Relaxed surfaces of NaGaO2 (R-3m)

Miller indices refer to the conventional cell with roughly a = 3.0 Å, c = 15.9 Å. A slab's termination, or an adsorbate's site, needn't be the most stable one. Unless it was free, the lattice is the bulk crystal's, which may come from another functional.

A (10-14) slab (7 Ga, 7 Na and 14 O atoms), relaxed in r2SCAN+rVV10:
28
Lattice="2.9697 0 0 0 6.3047 0 0 0 28.0614" pbc="T T F"
Na 1.485 2.068 7.325
O 0 3.948 7.388
O 0 0.242 7.671
Ga 1.485 5.159 7.685
O 1.485 5.301 9.622
Ga 0 0.371 9.702
Na 0 3.465 9.703
O 1.485 1.696 9.831
O 0 0.414 11.723
Ga 1.485 1.752 11.871
Na 1.485 4.906 11.876
O 0 3.101 12.014
O 1.485 1.803 13.887
Na 0 0 14.031
Ga 0 3.152 14.031
O 1.485 4.502 14.175
O 0 3.204 16.047
Na 1.485 1.399 16.185
Ga 1.485 4.552 16.19
O 0 5.89 16.338
O 1.485 4.609 18.231
O 1.485 1.003 18.439
Na 0 2.84 18.359
Ga 0 5.934 18.36
Ga 1.485 1.146 20.377
O 0 6.062 20.39
O 0 2.356 20.673
Na 1.485 4.237 20.736
